Relaxed structures: P63/mmc InGaO3(0001) on I-42d CuInSe2(101)

8 cells of InGaO3(0001) on 2 of CuInSe2(101), with [01-10] along [010]; the film is strained by +0.6% and −2.3% in the plane and +0.9% along its normal. The learned potential PET-MAD placed the film on the substrate, for up to three pairs of terminations. DFT then relaxed up to 6 Å on each side of the interface, with the rest of the substrate held and the rest of the film rigid, and the same atoms of each slab alone.

The interface (20 Cu, 24 Ga, 44 In, 72 O and 40 Se atoms), relaxed in r2SCAN+rVV10:
200
Lattice="5.7861 0 0 0 12.9748 0 0 0 60.48" pbc="T T F"
Se 1.609 2.059 7.838
Se 4.502 8.546 7.838
Cu 0.001 0.68 8.612
Cu 2.894 7.167 8.612
Cu 0.295 3.376 9.207
Cu 3.188 9.863 9.207
Se 1.304 5.729 9.386
Se 4.197 12.217 9.386
In 2.775 1.387 10.03
In 5.669 7.874 10.03
Se 4.431 3.284 10.845
Se 1.538 9.772 10.845
In 2.871 5.309 11.434
In 5.764 11.796 11.434
Se 1.455 0.802 12.236
Se 4.348 7.289 12.236
Cu 0 2.654 12.728
Cu 2.893 9.141 12.728
Se 1.272 4.598 13.375
Se 4.165 11.085 13.375
Cu 2.893 0.055 14.023
Cu 0 6.542 14.023
Se 4.34 1.922 14.514
Se 1.446 8.409 14.514
In 2.893 3.944 15.318
In 0 10.431 15.318
Se 4.514 5.888 15.965
Se 1.621 12.376 15.965
In 0 1.345 16.612
In 2.893 7.833 16.612
Se 1.446 3.368 17.416
Se 4.34 9.855 17.416
Cu 0 5.234 17.907
Cu 2.893 11.721 17.907
Se 4.165 0.691 18.554
Se 1.272 7.178 18.554
Cu 2.893 2.635 19.202
Cu 0 9.123 19.202
Se 4.34 4.502 19.693
Se 1.446 10.989 19.693
In 0 0.037 20.496
In 2.893 6.524 20.496
Se 1.621 1.981 21.144
Se 4.514 8.469 21.144
In 0 3.926 21.791
In 2.893 10.413 21.791
Se 1.446 5.948 22.595
Se 4.34 12.435 22.595
Cu 2.893 1.327 23.086
Cu 0 7.814 23.086
Se 4.165 3.271 23.733
Se 1.272 9.759 23.733
Cu 2.893 5.216 24.381
Cu 0 11.703 24.381
Se 1.446 0.595 24.872
Se 4.34 7.082 24.872
In 0 2.617 25.675
In 2.893 9.104 25.675
Se 1.621 4.561 26.323
Se 4.514 11.049 26.323
In 2.893 0.018 26.97
In 0 6.506 26.97
Se 1.465 8.549 27.718
Se 4.293 2.031 27.79
Cu 0.168 10.508 28.15
Cu 2.785 3.859 28.321
Se 4.143 5.783 28.824
Se 1.33 12.385 29.06
Cu 3.066 7.85 29.364
Cu 5.619 1.252 29.647
Se 4.501 9.715 29.871
Se 1.186 3.186 30.006
In 5.585 5.234 30.966
In 3.032 11.644 30.959
Se 1.731 6.919 31.119
In 0.478 9.042 31.637
Se 4.174 0.895 31.699
In 2.282 2.614 32.253
Se 3.708 4.693 32.828
Se 2.664 10.003 32.855
O 0.16 11.887 33.335
O 0.578 2.279 33.502
O 0.68 5.522 33.58
O 0.046 8.719 33.661
Ga 5.542 0.572 33.845
Ga 5.624 3.96 34.065
Ga 0.674 7.148 34.427
Ga 0.707 10.47 34.354
O 1.969 8.188 35.647
O 5.12 0.439 35.673
O 1.989 11.479 35.721
O 2.222 1.931 35.837
O 5.185 3.635 35.823
O 5.246 10.153 35.849
O 2.184 5.166 35.927
O 5.237 6.844 35.864
In 3.168 10.036 36.71
In 3.159 0.339 36.768
In 3.195 6.772 36.787
In 0.34 1.975 36.898
In 3.182 3.558 36.853
In 0.351 5.213 37.057
In 0.273 8.465 37.072
In 0.268 11.716 37.06
O 4.2 1.934 37.933
O 4.066 8.472 37.885
O 4.078 11.709 37.887
O 1.278 0.325 37.969
O 1.279 3.542 38.015
O 4.186 5.203 37.967
O 1.308 6.865 38.031
O 1.322 10.055 37.997
Ga 1.244 0.337 39.927
O 3.152 0.337 39.926
O 0.259 1.959 39.926
Ga 4.137 1.959 39.927
Ga 1.244 3.581 39.927
O 3.152 3.581 39.926
O 0.259 5.202 39.926
Ga 4.137 5.202 39.927
Ga 1.244 6.824 39.927
O 3.152 6.824 39.926
O 0.259 8.446 39.926
Ga 4.137 8.446 39.927
Ga 1.244 10.068 39.927
O 3.152 10.068 39.926
O 0.259 11.69 39.926
Ga 4.137 11.69 39.927
O 1.264 0.336 41.892
O 4.157 1.958 41.892
O 1.264 3.58 41.892
O 4.157 5.202 41.892
O 1.264 6.824 41.892
O 4.157 8.445 41.892
O 1.264 10.067 41.892
O 4.157 11.689 41.892
In 3.183 0.336 42.961
In 0.29 1.958 42.961
In 3.183 3.579 42.961
In 0.29 5.201 42.961
In 3.183 6.823 42.961
In 0.29 8.445 42.961
In 3.183 10.067 42.961
In 0.29 11.689 42.961
O 5.102 0.335 44.03
O 2.209 1.957 44.03
O 5.102 3.579 44.03
O 2.209 5.201 44.03
O 5.102 6.822 44.03
O 2.209 8.444 44.03
O 5.102 10.066 44.03
O 2.209 11.688 44.03
O 3.212 0.335 45.994
Ga 5.12 0.336 45.995
O 0.319 1.957 45.994
Ga 2.227 1.958 45.995
O 3.212 3.579 45.994
Ga 5.12 3.579 45.995
O 0.319 5.201 45.994
Ga 2.227 5.201 45.995
O 3.212 6.822 45.994
Ga 5.12 6.823 45.995
O 0.319 8.444 45.994
Ga 2.227 8.445 45.995
O 3.212 10.066 45.994
Ga 5.12 10.067 45.995
O 0.319 11.688 45.994
Ga 2.227 11.689 45.995
O 2.208 1.957 47.916
O 2.208 5.2 47.916
O 2.208 8.444 47.916
O 2.208 11.688 47.916
O 5.09 0.334 48.004
O 5.09 3.578 48.004
O 5.09 6.822 48.004
O 5.09 10.066 48.004
In 3.147 0.335 48.936
In 3.147 3.578 48.936
In 3.147 6.822 48.936
In 3.147 10.066 48.936
In 0.334 1.957 49.109
In 0.334 5.201 49.109
In 0.334 8.444 49.109
In 0.334 11.688 49.109
O 1.318 0.336 50.075
O 1.318 3.58 50.075
O 1.318 6.823 50.075
O 1.318 10.067 50.075
O 4.087 1.958 50.151
O 4.087 5.202 50.151
O 4.087 8.445 50.151
O 4.087 11.689 50.151
Ga 3.602 1.959 51.91
Ga 3.602 5.203 51.91
Ga 3.602 8.447 51.91
Ga 3.602 11.69 51.91
O 3.508 0.337 52.653
O 3.508 3.581 52.653
O 3.508 6.825 52.653
O 3.508 10.068 52.653

The strained slab of P63/mmc InGaO3(0001) alone (24 Ga, 24 In and 72 O atoms), relaxed in r2SCAN+rVV10:
120
Lattice="5.7861 0 0 0 12.9748 0 0 0 33.6" pbc="T T F"
O 5.755 1.954 7.13
O 5.755 5.198 7.13
O 5.755 8.442 7.13
O 5.755 11.685 7.13
Ga 5.673 0.333 7.869
Ga 5.673 3.576 7.869
Ga 5.673 6.82 7.869
Ga 5.673 10.064 7.869
O 5.149 0.333 9.614
O 5.149 3.577 9.614
O 5.149 6.821 9.614
O 5.149 10.065 9.614
O 2.129 1.956 9.684
O 2.129 5.2 9.684
O 2.129 8.443 9.684
O 2.129 11.687 9.684
In 3.119 0.334 10.654
In 3.119 3.578 10.654
In 3.119 6.821 10.654
In 3.119 10.065 10.654
In 0.303 1.956 10.835
In 0.303 5.199 10.835
In 0.303 8.443 10.835
In 0.303 11.687 10.835
O 4.146 1.956 11.764
O 4.146 5.2 11.764
O 4.146 8.443 11.764
O 4.146 11.687 11.764
O 1.246 0.334 11.851
O 1.246 3.577 11.851
O 1.246 6.821 11.851
O 1.246 10.065 11.851
Ga 1.228 0.334 13.772
O 3.137 0.334 13.771
O 0.244 1.955 13.771
Ga 4.122 1.955 13.772
Ga 1.228 3.577 13.772
O 3.137 3.577 13.771
O 0.244 5.199 13.771
Ga 4.122 5.199 13.772
Ga 1.228 6.821 13.772
O 3.137 6.821 13.771
O 0.244 8.443 13.771
Ga 4.122 8.443 13.772
Ga 1.228 10.065 13.772
O 3.137 10.065 13.771
O 0.244 11.687 13.771
Ga 4.122 11.686 13.772
O 1.248 0.333 15.737
O 4.141 1.955 15.737
O 1.248 3.576 15.737
O 4.141 5.198 15.737
O 1.248 6.82 15.737
O 4.141 8.442 15.737
O 1.248 10.064 15.737
O 4.141 11.686 15.737
In 3.167 0.332 16.807
In 0.274 1.954 16.807
In 3.167 3.576 16.807
In 0.274 5.198 16.807
In 3.167 6.82 16.807
In 0.274 8.442 16.807
In 3.167 10.063 16.807
In 0.274 11.685 16.807
O 5.087 0.332 17.875
O 2.193 1.953 17.875
O 5.087 3.575 17.875
O 2.193 5.197 17.875
O 5.087 6.819 17.875
O 2.193 8.441 17.875
O 5.087 10.063 17.875
O 2.193 11.684 17.875
O 3.197 0.332 19.839
Ga 5.104 0.332 19.84
O 0.304 1.954 19.839
Ga 2.211 1.954 19.84
O 3.197 3.575 19.839
Ga 5.104 3.576 19.84
O 0.304 5.197 19.839
Ga 2.211 5.198 19.84
O 3.197 6.819 19.839
Ga 5.104 6.82 19.84
O 0.304 8.441 19.839
Ga 2.211 8.442 19.84
O 3.197 10.063 19.839
Ga 5.104 10.063 19.84
O 0.304 11.685 19.839
Ga 2.211 11.685 19.84
O 5.074 0.331 21.849
O 2.193 1.953 21.761
O 5.074 3.575 21.849
O 2.193 5.197 21.761
O 5.074 6.818 21.849
O 2.193 8.441 21.761
O 5.074 10.062 21.849
O 2.193 11.684 21.761
In 3.132 0.331 22.781
In 3.132 3.575 22.781
In 3.132 6.819 22.781
In 3.132 10.062 22.781
In 0.318 1.954 22.954
In 0.318 5.197 22.954
In 0.318 8.441 22.954
In 0.318 11.685 22.954
O 1.302 0.333 23.92
O 1.302 3.576 23.92
O 1.302 6.82 23.92
O 1.302 10.063 23.92
O 4.071 1.955 23.996
O 4.071 5.198 23.996
O 4.071 8.442 23.996
O 4.071 11.686 23.996
Ga 3.587 1.956 25.755
Ga 3.587 5.2 25.755
Ga 3.587 8.443 25.755
Ga 3.587 11.687 25.755
O 3.493 0.334 26.498
O 3.493 3.578 26.498
O 3.493 6.821 26.498
O 3.493 10.065 26.498

The interface (20 Cu, 24 Ga, 44 In, 72 O and 40 Se atoms), relaxed in r2SCAN+rVV10:
200
Lattice="5.7861 0 0 0 12.9748 0 0 0 60.48" pbc="T T F"
Se 1.385 5.8 7.577
Se 4.278 12.288 7.577
Se 4.601 3.359 8.745
Se 1.708 9.846 8.745
In 3.33 1.174 8.953
In 0.437 7.661 8.953
In 2.916 5.156 9.519
In 0.023 11.643 9.519
Se 1.32 0.78 10.48
Se 4.214 7.267 10.48
Cu 5.642 2.715 10.802
Cu 2.749 9.202 10.802
Se 1.292 4.567 11.515
Se 4.185 11.055 11.515
Cu 2.911 0.029 12.144
Cu 0.018 6.517 12.144
Se 4.328 1.921 12.671
Se 1.435 8.408 12.671
In 2.893 3.944 13.466
In 0 10.431 13.466
Se 4.514 5.888 14.113
Se 1.621 12.376 14.113
In 0 1.345 14.761
In 2.893 7.833 14.761
Se 1.446 3.368 15.564
Se 4.34 9.855 15.564
Cu 0 5.234 16.055
Cu 2.893 11.721 16.055
Se 4.165 0.691 16.703
Se 1.272 7.178 16.703
Cu 2.893 2.635 17.35
Cu 0 9.123 17.35
Se 4.34 4.502 17.841
Se 1.446 10.989 17.841
In 0 0.037 18.645
In 2.893 6.524 18.645
Se 1.621 1.981 19.292
Se 4.514 8.469 19.292
In 0 3.926 19.939
In 2.893 10.413 19.939
Se 1.446 5.948 20.743
Se 4.34 12.435 20.743
Cu 2.893 1.327 21.234
Cu 0 7.814 21.234
Se 4.165 3.271 21.881
Se 1.272 9.759 21.881
Cu 2.893 5.216 22.529
Cu 0 11.703 22.529
Se 1.446 0.595 23.02
Se 4.34 7.082 23.02
In 0 2.617 23.823
In 2.893 9.104 23.823
Se 1.621 4.561 24.471
Se 4.514 11.049 24.471
In 2.893 0.018 25.118
In 0 6.506 25.118
Se 4.34 2.041 25.922
Se 1.446 8.528 25.922
Cu 2.893 3.907 26.413
Cu 0 10.395 26.413
Se 4.165 5.851 27.06
Se 1.272 12.339 27.06
Cu 5.754 1.27 27.714
Cu 2.877 7.809 27.738
Se 1.444 3.144 28.132
Se 4.337 9.648 28.243
In 0.077 5.21 28.919
In 2.899 11.685 29.036
Se 4.58 0.643 29.699
Se 1.523 7.216 29.665
In 2.909 2.608 30.215
In 5.538 9.068 30.536
Se 4.456 4.581 30.998
Se 1.255 11.205 31.022
Cu 3.161 6.554 31.21
Cu 0.264 0.39 31.601
Cu 0.33 3.164 31.905
Se 2.062 1.723 32.429
Se 3.868 8.364 32.48
Cu 2.042 9.718 32.681
O 5.6 0.046 33.707
O 0.281 6.49 33.743
O 5.544 3.333 33.833
O 0.437 9.821 33.837
Ga 5.665 8.13 34.439
Ga 5.673 1.663 34.6
Ga 5.75 4.962 34.61
Ga 0.003 11.438 34.618
O 4.399 5.7 35.93
O 4.433 8.931 35.875
O 1.144 1.165 36.035
O 4.363 2.413 35.981
O 4.417 12.139 35.955
O 1.192 4.404 36.057
O 1.212 7.654 36.056
O 1.224 10.984 36.088
In 3.252 7.489 36.915
In 3.224 0.992 36.976
In 3.25 4.244 36.953
In 3.262 10.727 36.982
In 0.364 2.729 37.317
In 0.389 5.987 37.317
In 0.387 9.202 37.256
In 0.364 12.456 37.369
O 2.346 2.68 38.137
O 2.371 5.924 38.134
O 2.366 9.175 38.126
O 5.112 1.062 38.244
O 5.116 4.313 38.227
O 5.108 7.558 38.22
O 5.13 10.762 38.233
O 2.365 12.422 38.154
O 3.301 1.062 40.16
Ga 5.209 1.062 40.161
O 0.408 2.683 40.16
Ga 2.316 2.683 40.161
O 3.301 4.305 40.16
Ga 5.209 4.305 40.161
O 0.408 5.927 40.16
Ga 2.316 5.927 40.161
O 3.301 7.549 40.16
Ga 5.209 7.549 40.161
O 0.408 9.171 40.16
Ga 2.316 9.171 40.161
O 3.301 10.793 40.16
Ga 5.209 10.793 40.161
O 0.408 12.415 40.16
Ga 2.316 12.414 40.161
O 5.189 1.061 42.126
O 2.296 2.683 42.126
O 5.189 4.304 42.126
O 2.296 5.926 42.126
O 5.189 7.548 42.126
O 2.296 9.17 42.126
O 5.189 10.792 42.126
O 2.296 12.414 42.126
In 3.27 1.06 43.196
In 0.377 2.682 43.196
In 3.27 4.304 43.196
In 0.377 5.926 43.196
In 3.27 7.548 43.196
In 0.377 9.17 43.196
In 3.27 10.791 43.196
In 0.377 12.413 43.196
O 1.351 1.06 44.264
O 4.244 2.681 44.264
O 1.351 4.303 44.264
O 4.244 5.925 44.264
O 1.351 7.547 44.264
O 4.244 9.169 44.264
O 1.351 10.791 44.264
O 4.244 12.412 44.264
Ga 1.333 1.06 46.229
O 3.241 1.06 46.229
O 0.348 2.682 46.229
Ga 4.226 2.682 46.229
Ga 1.333 4.304 46.229
O 3.241 4.303 46.229
O 0.348 5.925 46.229
Ga 4.226 5.926 46.229
Ga 1.333 7.548 46.229
O 3.241 7.547 46.229
O 0.348 9.169 46.229
Ga 4.226 9.17 46.229
Ga 1.333 10.791 46.229
O 3.241 10.791 46.229
O 0.348 12.413 46.229
Ga 4.226 12.413 46.229
O 1.363 1.059 48.238
O 4.245 2.681 48.15
O 1.363 4.303 48.238
O 4.245 5.925 48.15
O 1.363 7.546 48.238
O 4.245 9.169 48.15
O 1.363 10.79 48.238
O 4.245 12.412 48.15
In 3.306 1.059 49.17
In 3.306 4.303 49.17
In 3.306 7.547 49.17
In 3.306 10.79 49.17
In 0.333 2.682 49.343
In 0.333 5.925 49.343
In 0.333 9.169 49.343
In 0.333 12.413 49.343
O 5.135 1.06 50.309
O 5.135 4.304 50.309
O 5.135 7.548 50.309
O 5.135 10.792 50.309
O 2.366 2.683 50.385
O 2.366 5.926 50.385
O 2.366 9.17 50.385
O 2.366 12.414 50.385
Ga 2.851 2.684 52.144
Ga 2.851 5.928 52.144
Ga 2.851 9.171 52.144
Ga 2.851 12.415 52.144
O 2.945 1.062 52.887
O 2.945 4.306 52.887
O 2.945 7.549 52.887
O 2.945 10.793 52.887
